Relaxed surfaces of YHfTaO6 (P212121)

Miller indices refer to the conventional cell with roughly a = 11.3 Å, b = 7.6 Å, c = 5.2 Å. A slab's termination, or an adsorbate's site, needn't be the most stable one. Unless it was free, the lattice is the bulk crystal's, which may come from another functional.

A (201) slab (12 Hf, 72 O, 12 Ta and 12 Y atoms), relaxed in r2SCAN:
108
Lattice="7.5502 0 0 0 15.4338 0 0 0 26.8376" pbc="T T F"
O 5.735 0.588 7.718
O 4.083 13.498 7.677
O 1.724 11.756 7.763
O 7.144 13.525 7.943
Y 5.713 3.018 8.427
Hf 3.893 15.294 8.362
Hf 3.621 11.744 8.52
O 1.819 15.099 8.52
Ta 7.444 15.331 8.48
O 5.682 11.29 8.707
Ta 0.078 11.722 8.656
O 0.144 1.854 8.84
O 7.057 4.638 8.793
O 3.526 9.696 8.774
O 3.64 1.957 8.888
O 4.309 4.774 8.855
O 0.226 9.793 8.907
Y 1.919 8.38 9.564
Y 5.609 9.241 9.765
O 1.946 6.076 9.975
O 4.131 7.497 10.327
O 3.211 12.456 10.313
O 7.217 15.121 10.309
O 4.141 15.201 10.313
Ta 3.832 5.532 10.429
Hf 7.527 5.488 10.419
O 0.521 12.348 10.366
O 5.642 2.31 10.53
O 7.206 7.6 10.452
Ta 3.711 1.965 10.807
Hf 0.12 2.014 10.894
Y 1.913 14.292 10.993
O 1.964 1.128 11.095
O 3.242 3.728 11.267
O 5.616 5.295 11.275
O 0.577 3.823 11.481
O 4.352 9.899 11.546
O 1.836 8.53 11.731
O 7.004 9.981 11.717
O 5.715 12.496 11.811
Y 5.668 14.806 12.046
Hf 3.839 11.705 12.112
Ta 7.474 11.747 12.23
Ta 0.022 8.109 12.425
Hf 3.739 8.134 12.442
O 7.057 1.143 12.625
O 4.263 1.266 12.642
O 3.419 6.122 12.56
O 1.833 11.346 12.599
O 0.367 6.254 12.693
O 0.356 13.771 12.65
O 3.418 13.861 12.685
O 5.715 7.751 12.938
Y 1.888 4.586 13.299
Y 5.663 5.499 13.539
O 1.94 2.334 13.9
O 4.142 3.831 14.145
O 0.488 8.819 14.196
O 3.282 8.942 14.213
O 4.131 11.748 14.188
O 7.193 11.658 14.152
O 5.608 14.173 14.239
O 7.195 3.963 14.278
Ta 3.797 1.976 14.412
Hf 7.515 1.951 14.396
Ta 3.699 13.772 14.608
Hf 0.064 13.814 14.726
Y 1.893 10.713 14.792
O 1.94 13.023 15.027
O 3.229 0.104 15.12
O 5.612 1.555 15.107
O 0.576 0.186 15.292
O 4.352 6.262 15.357
O 1.841 4.79 15.562
O 7.017 6.357 15.57
O 5.739 8.957 15.743
Y 5.688 11.227 15.845
Hf 3.895 8.071 15.943
Ta 7.486 8.12 16.031
O 1.867 7.775 16.308
O 3.43 2.485 16.386
Ta 0.057 4.553 16.408
Hf 3.751 4.597 16.418
O 0.356 2.588 16.511
O 0.366 10.318 16.524
O 3.442 10.398 16.529
O 6.986 13.063 16.525
O 4.296 13.171 16.472
O 5.721 4.009 16.863
Y 1.834 0.844 17.072
Y 5.694 1.705 17.274
O 4.001 0.292 17.931
O 7.415 8.128 17.95
O 0.534 5.311 17.982
O 3.282 5.447 18.045
O 3.92 8.232 17.997
O 7.301 0.389 18.064
O 1.906 14.229 18.131
Ta 3.853 13.797 18.182
O 5.594 10.42 18.317
Hf 7.397 13.775 18.317
Y 1.938 7.067 18.411
Ta 3.669 10.188 18.358
Hf 0.118 10.225 18.475
O 3.369 11.994 18.895
O 1.96 9.497 19.119
O 5.499 13.763 19.075
O 0.308 12.021 19.16

A (201) slab (12 Hf, 72 O, 12 Ta and 12 Y atoms), relaxed in r2SCAN:
108
Lattice="7.5502 0 0 0 15.4338 0 0 0 26.4963" pbc="T T F"
O 1.998 9.181 7.718
O 5.595 8.73 8.044
Y 5.661 12.57 7.969
O 5.572 5.77 8.055
O 3.218 0.755 8.245
O 4.185 11.03 8.213
O 0.566 0.532 8.306
O 7.361 3.416 8.261
O 7.127 11.103 8.266
O 4.083 3.508 8.418
O 1.984 5.047 8.366
Hf 0.042 9.114 8.435
Ta 3.757 9.132 8.485
Y 1.895 2.411 8.705
Hf 7.486 5.341 8.685
Ta 3.871 5.336 8.789
O 0.443 7.31 9.243
O 3.41 7.309 9.181
O 4.272 13.451 9.351
O 7.055 13.435 9.519
O 5.727 0.51 9.704
Y 5.792 2.739 9.733
O 1.816 11.727 9.685
Ta 0.063 15.361 9.925
Hf 3.752 15.372 9.854
O 3.548 9.605 10.341
Ta 0.08 11.74 10.325
Hf 3.681 11.802 10.328
O 0.207 9.655 10.386
O 0.394 1.878 10.522
O 6.995 4.78 10.506
O 1.863 14.767 10.522
O 3.358 2.024 10.595
O 4.248 4.985 10.615
O 5.681 11.248 10.692
Y 1.855 7.944 11.035
Y 5.639 9.196 11.653
O 1.89 5.874 11.874
O 5.621 2.393 12.056
O 4.078 7.456 12.11
O 0.491 12.257 12.078
O 3.223 12.522 12.091
O 7.256 15.243 12.063
O 4.127 15.397 12.116
O 7.153 7.509 12.16
Hf 7.439 5.41 12.333
Ta 3.807 5.514 12.427
Ta 3.753 1.863 12.458
Hf 0.031 1.827 12.573
Y 1.91 14.375 12.761
O 1.954 1.229 12.93
O 3.243 3.739 13.094
O 0.497 3.723 13.243
O 5.573 5.235 13.162
O 1.798 8.416 13.335
O 4.272 9.928 13.254
O 7.018 9.912 13.402
O 5.73 12.422 13.566
Y 5.685 14.71 13.736
Hf 3.807 11.824 13.923
Ta 7.528 11.788 14.038
Ta 0.032 8.136 14.069
Hf 3.664 8.24 14.164
O 3.378 6.142 14.336
O 6.998 1.129 14.405
O 4.266 1.394 14.419
O 0.303 6.195 14.386
O 1.846 11.258 14.44
O 0.352 13.688 14.38
O 3.481 13.841 14.433
O 5.665 7.777 14.623
Y 1.864 4.454 14.844
Y 5.63 5.707 15.462
O 1.905 2.403 15.804
O 0.473 8.666 15.882
O 7.133 11.627 15.901
O 3.22 8.871 15.99
O 4.17 11.773 15.975
O 5.638 14.317 15.974
O 3.982 3.996 16.11
Hf 7.456 1.849 16.169
Ta 3.855 1.911 16.171
O 7.324 4.046 16.155
Ta 3.838 13.724 16.571
Hf 7.527 13.712 16.642
O 5.591 1.924 16.811
Y 2.017 10.912 16.763
O 1.952 13.141 16.793
O 3.28 0.216 16.977
O 0.497 0.2 17.146
O 4.218 6.341 17.253
O 7.185 6.342 17.316
Ta 0.096 8.315 17.707
Hf 3.71 8.31 17.811
Y 5.671 11.24 17.792
Ta 7.532 4.519 18.011
Hf 3.817 4.537 18.061
O 5.76 8.604 18.13
O 0.307 10.142 18.078
O 3.352 2.548 18.231
O 3.586 10.235 18.236
O 4.341 13.119 18.191
O 0.41 2.621 18.283
O 6.993 12.896 18.251
O 1.797 7.881 18.441
Y 1.886 1.081 18.528
O 1.82 4.921 18.452
O 5.774 4.47 18.778

A (301) slab (16 Hf, 96 O, 16 Ta and 16 Y atoms), relaxed in r2SCAN:
144
Lattice="7.5502 0 0 0 19.3852 0 0 0 27.5288" pbc="T T F"
O 2.739 1.514 7.673
O 4.451 9.677 7.664
O 1.703 16.234 8.015
O 4.026 17.988 8.119
O 7.462 4.137 8.222
O 4.165 4.27 8.372
O 5.68 6.562 8.527
O 7.098 17.919 8.473
Y 2.04 3.282 8.578
O 3.502 14.073 8.61
O 2.054 5.699 8.682
Hf 3.622 16.153 8.732
O 5.738 1.026 8.831
O 0.187 14.102 8.757
Hf 3.677 0.347 8.89
O 5.661 15.63 8.872
Ta 0.074 16.027 8.883
Hf 0.021 5.973 9.035
O 1.863 10.285 8.986
Ta 3.956 6.025 9.125
Y 1.909 12.629 9.12
Ta 3.842 9.704 9.297
Ta 7.418 0.137 9.382
Y 5.844 3.199 9.473
Y 5.542 13.427 9.482
O 1.771 19.116 9.587
Hf 0.004 9.685 9.73
O 3.346 7.822 9.786
O 4.051 11.648 9.778
O 7.172 11.729 9.881
O 0.365 2.059 9.992
O 0.552 7.772 9.976
O 3.429 2.349 10.165
O 5.626 9.314 10.175
O 3.256 16.494 10.647
O 7.058 5.007 10.673
O 0.534 16.345 10.676
O 4.296 5.293 10.82
O 7.134 19.112 11.161
O 4.108 19.324 11.175
O 1.814 12.345 11.299
O 4.36 13.73 11.401
O 5.658 2.293 11.65
O 7.01 13.795 11.606
Y 1.985 18.212 11.636
O 3.431 9.837 11.707
O 0.375 9.93 11.675
Ta 3.763 1.777 11.939
Y 1.996 8.11 11.853
Hf 3.704 11.829 11.933
Ta 7.539 11.944 11.948
Hf 0.087 1.84 12.12
O 5.726 16.233 12.141
O 1.95 1.02 12.222
O 1.937 5.847 12.216
O 5.714 11.364 12.324
Hf 3.842 15.404 12.261
Ta 7.51 15.495 12.425
Y 5.564 9.092 12.451
Hf 7.496 5.351 12.59
Ta 3.809 5.324 12.725
O 1.85 14.948 12.69
O 4.105 7.318 12.798
O 7.171 7.422 12.844
Y 5.627 18.458 12.778
O 3.292 3.443 12.916
O 0.561 3.484 13.081
O 0.372 17.328 13.197
O 3.458 17.411 13.246
O 5.615 4.947 13.319
O 7.02 0.719 13.677
O 4.285 0.852 13.754
O 0.51 12.146 13.775
O 3.245 12.279 13.852
O 1.84 8.05 14.21
O 7.233 14.972 14.283
O 4.147 15.055 14.332
O 4.336 9.514 14.448
O 7.067 9.555 14.613
O 3.396 5.575 14.685
O 0.33 5.68 14.731
Ta 0.034 7.673 14.804
Y 1.852 13.925 14.751
O 5.625 17.434 14.839
Hf 3.721 7.647 14.939
Y 1.788 3.906 15.078
Ta 3.735 16.887 15.104
O 1.939 1.633 15.205
O 5.712 7.151 15.313
O 5.725 11.978 15.307
Hf 0.067 16.979 15.268
Hf 3.862 11.158 15.409
O 1.951 16.15 15.388
Ta 3.764 1.053 15.581
Hf 7.479 1.169 15.595
Ta 7.538 11.221 15.59
Y 5.772 4.887 15.675
O 7.206 3.161 15.822
O 4.15 3.068 15.853
O 1.883 10.704 15.879
Y 5.76 14.171 15.893
O 3.235 18.588 15.923
O 0.585 18.653 16.128
O 5.589 0.653 16.23
O 0.333 13.059 16.354
O 3.359 13.271 16.368
O 0.521 7.705 16.709
O 3.283 7.991 16.856
O 7.031 15.889 16.882
O 4.309 16.038 16.853
O 1.85 3.684 17.354
O 7.204 10.649 17.364
O 4.14 10.939 17.537
O 3.397 1.269 17.648
O 4.327 5.226 17.553
O 7.121 5.175 17.743
O 0.276 1.349 17.751
Hf 3.78 3.313 17.799
O 5.546 13.267 17.942
Y 1.766 18.956 18.047
Y 2.069 9.799 18.055
Ta 3.643 12.861 18.147
Ta 0.067 3.293 18.232
Y 5.684 0.369 18.409
Ta 0.181 6.973 18.404
O 5.638 2.712 18.543
Hf 3.796 7.025 18.493
Hf 7.452 12.651 18.639
Ta 3.849 16.356 18.645
O 1.963 11.972 18.698
O 1.886 16.753 18.657
O 5.829 7.298 18.847
Hf 7.397 16.229 18.797
O 3.963 18.281 18.771
O 7.277 18.31 18.919
O 1.905 6.436 19.002
Y 5.815 9.716 18.951
O 3.323 14.463 19.056
O 0.39 8.728 19.157
O 3.687 8.86 19.306
O 0.251 14.395 19.409
O 5.478 16.149 19.514
O 0.676 3.32 19.865
O 6.514 11.484 19.856

A (010) slab (8 Hf, 48 O, 8 Ta and 8 Y atoms), relaxed in r2SCAN:
72
Lattice="5.2457 0 0 0 11.3196 0 0 0 30.471" pbc="T T F"
O 4.423 1.685 7.689
O 4.862 10.023 7.666
Y 0.864 0.474 7.885
O 1.783 2.402 8.878
O 2.935 8.233 8.901
O 2.231 5.551 8.998
O 2.602 11.065 9.202
Ta 4.078 9.689 9.301
Hf 3.623 1.691 9.448
Hf 1.022 4.077 9.668
Ta 1.562 7.166 9.815
O 5.138 0.198 9.883
O 0.478 8.784 9.979
O 4.387 3.472 10.062
O 0.011 6.004 10.104
O 3.486 9.689 11.358
Y 1.516 10.795 11.369
O 2.92 1.319 11.476
O 1.696 4.046 11.511
O 2.361 6.926 11.461
Y 3.777 5.111 11.551
O 4.605 3.23 12.829
O 0.77 9.009 12.762
O 5.192 0.306 12.962
O 0.072 5.833 13.077
Ta 3.698 1.541 13.192
Hf 4.142 9.649 13.261
Hf 1.539 7.297 13.405
Ta 1.087 4.056 13.508
O 2.587 5.294 13.724
O 2.676 11.11 13.653
O 1.962 2.39 13.862
O 3.404 7.903 13.894
O 4.318 1.601 15.142
Y 1.081 0.489 15.179
O 0.355 4.333 15.24
O 4.89 9.993 15.231
Y 4.164 6.148 15.292
O 0.927 7.261 15.329
O 1.842 2.243 16.577
O 3.284 8.049 16.609
O 2.659 10.954 16.747
O 2.57 5.45 16.818
Ta 4.159 9.716 16.963
Hf 3.707 1.637 17.066
Hf 1.104 3.99 17.21
Ta 1.547 7.201 17.279
O 5.173 0.173 17.394
O 0.054 5.966 17.509
O 0.641 8.89 17.642
O 4.476 3.349 17.709
Y 1.469 10.77 18.92
O 2.885 1.266 19.01
O 2.326 6.979 18.995
O 3.55 9.706 18.96
O 1.76 4.029 19.113
Y 3.73 5.136 19.102
O 5.235 0.344 20.367
O 0.859 9.132 20.409
O 4.768 3.124 20.492
O 0.107 5.858 20.588
Ta 3.684 1.506 20.656
Hf 4.224 9.737 20.803
Hf 1.622 7.351 21.023
Ta 1.167 4.029 21.17
O 2.643 5.405 21.269
O 3.015 11.211 21.473
O 2.31 2.573 21.57
O 3.463 8.062 21.593
Y 4.382 6.134 22.586
O 0.384 4.363 22.805
O 0.823 7.344 22.782

A (101) slab (12 Hf, 72 O, 12 Ta and 12 Y atoms), relaxed in r2SCAN:
108
Lattice="7.5502 0 0 0 12.476 0 0 0 29.5709" pbc="T T F"
O 7.067 3.862 8.114
O 4.277 4.003 8.143
Y 5.664 8.443 8.142
Y 5.685 2.268 8.3
O 5.714 12.189 8.327
O 4.185 7.021 8.693
O 7.185 7.142 8.794
O 0.144 1.24 9.029
O 4.196 9.8 8.99
O 3.618 1.358 9.077
O 7.075 9.884 9.099
O 1.96 5.387 9.24
Hf 3.87 11.776 9.225
Ta 7.456 11.804 9.283
Ta 3.83 5.235 9.411
Hf 7.517 5.171 9.42
O 1.815 11.52 9.36
O 1.799 8.497 9.71
O 5.62 5.209 10.349
O 5.639 2.148 10.513
Ta 0.129 8.295 10.474
Hf 3.611 8.347 10.46
O 5.685 8.206 10.785
Ta 3.711 1.96 10.945
O 3.302 3.762 10.885
Hf 0.102 2.011 10.99
O 0.505 3.896 11.015
O 7.196 12.084 11.082
O 4.145 12.184 11.098
O 3.471 6.505 11.294
O 1.956 1.221 11.41
O 0.316 6.64 11.383
O 3.222 9.635 11.943
O 0.488 9.511 11.973
Y 1.903 11.501 12.068
Y 1.906 5.18 12.325
Y 5.634 6.242 12.302
O 7.049 1.709 12.896
O 4.269 1.85 12.866
Y 5.653 12.315 12.89
O 5.711 10.075 13.355
O 4.132 4.807 13.498
O 7.17 4.956 13.583
O 1.934 3.287 13.711
O 0.343 11.553 13.736
O 4.334 7.507 13.84
O 3.431 11.656 13.784
Hf 3.842 9.417 13.867
Ta 7.481 9.469 13.898
O 7.022 7.626 14.001
Hf 7.511 3.017 14.341
Ta 3.807 3.076 14.346
O 1.828 6.17 14.446
O 1.835 9.218 14.418
O 5.603 2.997 15.125
Ta 0.031 6.092 15.225
Hf 3.736 6.151 15.229
O 5.61 12.426 15.153
O 3.247 1.542 15.57
O 0.559 1.661 15.731
Hf 0.067 12.227 15.704
Ta 3.706 12.174 15.673
O 7.206 9.987 15.787
O 4.118 10.091 15.835
O 5.709 5.88 15.86
O 3.395 4.212 15.988
O 0.357 4.36 16.073
O 1.936 11.569 16.216
O 0.494 7.318 16.704
O 3.274 7.459 16.675
Y 1.878 9.328 16.681
Y 5.681 3.988 17.246
Y 1.858 2.926 17.269
Y 5.678 10.143 17.503
O 6.997 12.009 17.627
O 4.263 12.132 17.598
O 4.091 2.527 18.188
O 5.731 7.947 18.161
O 7.246 2.663 18.277
O 0.37 9.46 18.473
O 3.421 9.56 18.489
O 4.28 5.271 18.556
Hf 3.877 7.156 18.581
Ta 7.487 7.207 18.626
O 7.078 5.405 18.686
O 1.91 0.962 18.786
Hf 7.386 0.821 19.111
Ta 3.904 0.873 19.097
O 1.864 7.02 19.058
O 1.845 3.958 19.222
O 5.574 0.671 19.861
Ta 0.054 3.933 20.159
Hf 3.741 3.996 20.151
O 5.59 10.123 20.211
O 5.735 3.781 20.331
Ta 3.681 9.84 20.288
Hf 0.095 9.868 20.346
O 7.393 7.81 20.494
O 3.919 7.928 20.542
O 3.3 11.76 20.472
O 0.421 11.844 20.58
O 3.41 2.026 20.777
O 0.41 2.147 20.877
O 1.939 9.455 21.243
Y 1.91 6.9 21.271
Y 1.889 0.725 21.429
O 0.502 5.165 21.428
O 3.292 5.305 21.457

A (100) slab (8 Hf, 48 O, 8 Ta and 8 Y atoms), relaxed in r2SCAN:
72
Lattice="9.1936 0 0 3.2075 8.616 0 0 0 26.9949" pbc="T T F"
O 6.293 3.818 7.793
O 4.574 6.151 7.75
O 11.108 7.325 8.165
O 1.577 0.261 8.543
O 8.929 4.787 8.544
O 4.675 1.315 8.617
O 8.058 2.046 8.559
Y 4.35 4.075 8.59
Y 6.72 0.427 8.778
Ta 3.776 7.293 8.901
Ta 7.534 3.682 9.142
Hf 3.055 1.008 9.628
O 2.964 5.522 9.623
Hf 10.214 5.844 9.558
O 2.921 2.926 10.012
O 9.151 7.435 10.087
O 5.799 4.334 10.258
O 8.497 0.05 10.361
O 4.897 7.041 10.573
O 8.002 3.016 11.048
O 10.043 4.812 11.266
O 3.625 0.282 11.361
Ta 5.44 5.602 11.708
Ta 8.442 1.253 11.786
O 1.185 1.77 11.803
O 7.337 6.096 11.806
Hf 2.331 3.56 11.896
O 6.464 0.893 11.985
Hf 8.474 7.819 11.956
O 3.609 5.093 12.194
Y 8.481 4.506 12.988
O 6.058 4.186 13.106
Y 2.266 0.322 13.199
O 12.209 8.533 13.192
O 9.63 6.815 13.308
O 3.441 2.493 13.408
O 5.201 6.675 13.497
O 8.089 2.308 13.658
Y 5.688 2.023 13.79
O 10.644 4.185 13.76
O 7.675 8.5 13.82
Y 2.6 6.352 13.921
O 1.387 1.647 14.793
Hf 5.736 5.219 14.916
O 7.723 5.725 14.862
Hf 8.708 0.936 15.107
O 3.701 4.757 15.103
O 6.667 0.465 15.173
Ta 2.548 3.177 15.184
Ta 8.745 7.424 15.178
O 6.119 3.336 15.617
O 3.47 7.701 15.629
O 10.25 6.421 15.903
O 3.696 2.102 16.303
O 7.622 7.899 16.592
O 1.506 3.918 16.678
O 5.616 5.974 16.808
O 8.334 1.711 16.98
O 1.596 0.818 17.297
Hf 6.597 2.544 17.346
Hf 4.464 7.493 17.358
Ta 10.693 5.741 17.811
Ta 3.553 0.979 17.984
Y 7.346 6.146 18.197
Y 9.95 2.631 18.344
O 5.378 1.381 18.375
O 7.456 3.933 18.376
O 3.036 6.653 18.384
O 9.342 6.808 18.389
O 6.137 7.85 18.762
O 2.778 2.129 19.143
O 10.39 4.533 19.161

A (201) slab (20 Hf, 120 O, 20 Ta and 20 Y atoms), relaxed in r2SCAN with the first 72 atoms held:
180
Lattice="7.5502 0 0 0 15.4338 0 0 0 34.5323" pbc="T T F"
Y 5.64 5.564 13.592
O 1.923 2.34 13.968
O 7.235 11.652 14.123
O 4.09 3.877 14.185
O 0.516 8.749 14.174
O 3.243 8.958 14.201
O 4.133 11.77 14.211
O 5.627 14.2 14.232
O 7.192 3.974 14.295
Hf 7.481 1.893 14.414
Ta 3.808 1.954 14.425
Hf 0.069 13.788 14.711
Ta 3.742 13.774 14.652
Y 1.91 10.765 14.836
O 1.962 13.048 14.997
O 3.259 0.142 15.134
O 5.588 1.664 15.175
O 0.532 0.185 15.34
O 4.307 6.334 15.345
O 1.813 4.855 15.51
O 7.035 6.377 15.551
O 5.737 8.905 15.688
Y 5.685 11.188 15.849
Hf 3.844 8.165 15.974
Ta 7.517 8.179 16.033
Ta 0.033 4.566 16.26
Hf 3.706 4.626 16.271
O 3.417 2.545 16.39
O 0.315 2.642 16.5
O 1.852 7.753 16.453
O 0.358 10.184 16.474
O 7.018 12.995 16.484
O 4.291 13.204 16.511
O 3.46 10.301 16.562
O 5.698 4.18 16.717
Y 1.865 0.956 17.093
Y 5.64 1.998 17.439
O 1.923 14.208 17.815
O 4.09 0.312 18.033
O 0.516 5.183 18.021
O 3.243 5.392 18.048
O 7.235 8.087 17.97
O 7.192 0.409 18.143
O 4.133 8.204 18.058
O 5.627 10.634 18.079
Ta 3.808 13.821 18.272
Hf 7.481 13.761 18.262
Ta 3.742 10.208 18.499
Hf 0.069 10.223 18.558
Y 1.91 7.199 18.683
O 1.962 9.482 18.844
O 3.259 12.01 18.981
O 5.588 13.532 19.022
O 4.307 2.768 19.192
O 0.532 12.053 19.188
O 1.813 1.289 19.358
O 7.035 2.811 19.399
O 5.737 5.339 19.535
Y 5.685 7.623 19.696
Hf 3.844 4.599 19.821
Ta 7.517 4.613 19.881
Ta 0.033 1 20.108
Hf 3.706 1.06 20.118
O 3.417 14.413 20.237
O 1.852 4.188 20.3
O 0.358 6.618 20.321
O 7.018 9.429 20.332
O 0.315 14.51 20.347
O 3.46 6.735 20.41
O 4.291 9.638 20.359
O 5.698 0.614 20.564
Y 1.865 12.824 20.941
O 5.736 0.591 7.717
O 4.089 13.5 7.686
O 1.736 11.76 7.759
O 7.148 13.526 7.936
Y 5.713 3.02 8.428
Hf 3.894 15.297 8.359
Hf 3.631 11.743 8.531
O 1.821 15.111 8.501
Ta 7.446 15.328 8.475
Ta 0.089 11.718 8.646
O 5.688 11.291 8.707
O 0.142 1.854 8.846
O 7.05 4.642 8.787
O 3.528 9.698 8.777
O 3.634 1.964 8.889
O 4.311 4.769 8.87
O 0.233 9.792 8.893
Y 1.919 8.365 9.547
Y 5.613 9.24 9.768
O 1.942 6.057 9.996
O 4.129 7.497 10.317
O 3.229 12.462 10.323
O 7.221 15.121 10.305
O 4.139 15.213 10.314
Ta 3.84 5.54 10.441
Hf 7.51 5.484 10.421
O 7.204 7.588 10.426
O 0.541 12.348 10.351
O 5.637 2.308 10.533
Ta 3.707 1.969 10.802
Hf 0.112 1.994 10.894
Y 1.93 14.286 11.013
O 1.965 1.126 11.11
O 3.234 3.727 11.284
O 5.61 5.292 11.302
O 0.565 3.803 11.474
O 4.357 9.907 11.55
O 1.835 8.526 11.703
O 7.016 9.972 11.7
O 5.734 12.488 11.811
Y 5.664 14.781 12.035
Hf 3.853 11.715 12.128
Ta 7.503 11.733 12.213
Ta 0.027 8.099 12.411
Hf 3.726 8.151 12.445
O 7.044 1.124 12.635
O 3.415 6.133 12.564
O 1.854 11.342 12.594
O 0.369 13.768 12.635
O 4.265 1.292 12.655
O 0.355 6.239 12.675
O 3.449 13.869 12.699
O 5.711 7.766 12.908
Y 1.886 4.564 13.229
Y 5.662 13.824 21.303
O 1.936 10.621 21.624
O 7.224 4.518 21.833
O 0.49 1.662 21.877
O 3.269 1.829 21.897
O 4.144 4.619 21.897
O 5.629 7.045 21.938
O 4.13 12.148 21.857
O 7.19 12.254 21.969
Hf 7.501 10.236 22.088
Ta 3.802 10.289 22.122
Ta 3.728 6.655 22.319
Hf 0.078 6.673 22.404
Y 1.889 3.606 22.498
O 1.959 5.899 22.721
O 3.241 8.415 22.832
O 5.61 9.861 22.83
O 0.582 8.481 22.983
O 4.34 14.584 23.058
O 1.835 13.096 23.23
O 7.009 14.66 23.249
O 5.74 1.827 23.422
Y 5.705 4.101 23.52
Hf 3.887 0.96 23.638
Ta 7.482 0.985 23.73
O 1.862 0.646 24
O 3.429 10.799 24.106
Ta 0.064 12.847 24.092
Hf 3.735 12.903 24.112
O 0.364 3.174 24.218
O 3.445 3.266 24.227
O 7.004 5.925 24.209
O 4.316 6.039 24.181
O 0.354 10.891 24.215
O 5.717 12.33 24.536
Y 1.838 9.147 24.764
Y 5.694 10.023 24.986
O 7.409 0.99 25.644
O 4.008 8.595 25.64
O 3.917 1.1 25.686
O 0.536 13.618 25.663
O 3.275 13.746 25.745
O 1.913 7.097 25.826
O 7.303 8.689 25.756
Ta 3.864 6.669 25.886
O 5.596 3.276 26.031
Hf 7.406 6.644 26.001
Ta 3.671 3.059 26.058
Y 1.938 15.368 26.104
Hf 0.119 3.091 26.173
O 3.373 4.862 26.596
O 1.961 2.362 26.815
O 0.314 4.887 26.846
O 5.512 6.627 26.773
